Relaxed structures: P4/mmm MnPd(110) on P63/mmc Ru(0001)

4 cells of MnPd(110) on 9 of Ru(0001), with [1-12] along [11-20]; the film is strained by +0.8% and −2.6% in the plane and +1.0% along its normal. The learned potential PET-MAD placed the film on the substrate, for up to three pairs of terminations. DFT then relaxed up to 6 Å on each side of the interface, with the rest of the substrate held and the rest of the film rigid, and the same atoms of each slab alone.

The interface (24 Mn, 24 Pd and 54 Ru atoms), relaxed in r2SCAN+rVV10:
102
Lattice="8.0975 0 0 -4.0488 7.0126 0 0 0 36" pbc="T T F"
Ru 0.001 1.557 6.537
Ru 2.7 1.557 6.537
Ru 5.399 1.557 6.537
Ru -1.349 3.895 6.537
Ru 1.35 3.895 6.537
Ru 4.05 3.895 6.537
Ru -2.698 6.232 6.537
Ru 0.001 6.232 6.537
Ru 2.7 6.232 6.537
Ru 1.35 0.779 8.589
Ru 4.049 0.779 8.589
Ru 6.748 0.779 8.589
Ru 0 3.117 8.589
Ru 2.699 3.117 8.589
Ru 5.399 3.117 8.589
Ru -1.349 5.455 8.589
Ru 1.35 5.455 8.589
Ru 4.049 5.455 8.589
Ru -0.001 1.557 10.74
Ru 2.699 1.557 10.74
Ru 5.398 1.557 10.74
Ru -1.35 3.895 10.74
Ru 1.349 3.895 10.74
Ru 4.048 3.895 10.74
Ru -2.7 6.232 10.74
Ru -0.001 6.232 10.74
Ru 2.699 6.232 10.74
Ru 1.371 0.759 12.902
Ru 4.079 0.76 12.893
Ru 6.782 0.756 12.901
Ru 0.017 3.105 12.914
Ru 2.725 3.106 12.902
Ru 5.425 3.104 12.905
Ru -1.327 5.435 12.905
Ru 1.385 5.434 12.901
Ru 4.081 5.434 12.912
Ru 5.424 1.545 14.988
Ru 0.004 1.56 15.028
Ru 2.705 1.554 14.988
Ru -1.354 3.897 15.047
Ru 1.349 3.89 15.028
Ru 4.063 3.884 15.026
Ru -2.683 6.224 15.026
Ru 0.023 6.215 14.988
Ru 2.741 6.208 15.025
Ru 4.067 0.767 16.997
Ru 6.765 0.757 17.049
Ru 1.376 5.449 17.049
Ru 1.381 0.817 17.054
Ru 5.381 3.045 17.107
Ru 2.68 3.068 17.053
Ru -1.298 5.502 17.107
Ru -0.038 3.137 17.165
Ru 4.135 5.402 17.167
Mn 2.933 6.094 19.328
Mn 1.128 2.46 19.379
Mn -1.994 4.264 19.367
Pd -2.574 6.805 19.45
Mn 4.049 0.773 19.451
Pd 6.637 1.728 19.461
Pd 3.613 3.494 19.45
Pd 0.47 5.068 19.461
Mn 0.011 0.761 21.435
Mn 2.042 4.278 21.435
Pd 2.548 1.64 21.471
Mn 5.081 2.537 21.454
Pd -0.485 3.392 21.49
Pd 4.557 5.156 21.486
Mn -1.011 6.012 21.453
Pd 1.528 6.904 21.465
Mn 4.064 0.765 23.493
Pd 6.592 1.638 23.5
Mn 1.022 2.521 23.496
Pd 3.549 3.393 23.503
Mn -2.013 4.274 23.493
Pd 0.523 5.152 23.5
Mn 3.049 6.026 23.495
Pd -2.518 6.91 23.502
Mn 0.012 0.767 25.526
Pd 2.543 1.644 25.526
Mn 5.073 2.52 25.526
Pd -0.494 3.397 25.526
Mn 2.037 4.273 25.526
Pd 4.567 5.15 25.526
Mn -1 6.027 25.526
Pd 1.53 6.903 25.526
Mn 4.061 0.767 27.555
Pd 6.591 1.644 27.555
Mn 1.024 2.52 27.555
Pd 3.555 3.397 27.555
Mn -2.012 4.273 27.555
Pd 0.518 5.15 27.555
Mn 3.049 6.027 27.555
Pd -2.518 6.903 27.555
Mn 0.012 0.767 29.585
Pd 2.543 1.644 29.585
Mn 5.073 2.52 29.585
Pd -0.494 3.397 29.585
Mn 2.037 4.273 29.585
Pd 4.567 5.15 29.585
Mn -1 6.027 29.585
Pd 1.53 6.903 29.585

The strained slab of P4/mmm MnPd(110) alone (24 Mn and 24 Pd atoms), relaxed in r2SCAN+rVV10:
48
Lattice="8.0975 0 0 -4.0488 7.0126 0 0 0 24" pbc="T T F"
Mn 4.044 0.775 6.889
Mn 1.008 2.528 6.889
Mn -2.029 4.282 6.889
Mn 3.032 6.035 6.889
Pd 6.575 1.652 7.011
Pd 3.538 3.405 7.011
Pd 0.502 5.158 7.011
Pd -2.535 6.911 7.011
Mn -0.005 0.775 8.955
Pd 2.526 1.651 8.952
Mn 5.056 2.528 8.955
Pd -0.511 3.405 8.952
Mn 2.02 4.281 8.955
Pd 4.55 5.158 8.952
Mn -1.017 6.034 8.955
Pd 1.514 6.911 8.952
Mn 4.044 0.775 10.984
Pd 6.575 1.651 10.99
Mn 1.008 2.528 10.984
Pd 3.538 3.405 10.99
Mn -2.029 4.281 10.984
Pd 0.502 5.158 10.99
Mn 3.032 6.034 10.984
Pd -2.535 6.911 10.99
Mn -0.005 0.775 13.015
Pd 2.526 1.652 13.015
Mn 5.056 2.528 13.015
Pd -0.511 3.405 13.015
Mn 2.02 4.281 13.015
Pd 4.55 5.158 13.015
Mn -1.017 6.035 13.015
Pd 1.514 6.911 13.015
Mn 4.044 0.775 15.044
Pd 6.575 1.652 15.044
Mn 1.008 2.528 15.044
Pd 3.538 3.405 15.044
Mn -2.029 4.281 15.044
Pd 0.502 5.158 15.044
Mn 3.032 6.035 15.044
Pd -2.535 6.911 15.044
Mn -0.005 0.775 17.074
Pd 2.526 1.652 17.074
Mn 5.056 2.528 17.074
Pd -0.511 3.405 17.074
Mn 2.02 4.281 17.074
Pd 4.55 5.158 17.074
Mn -1.017 6.035 17.074
Pd 1.514 6.911 17.074
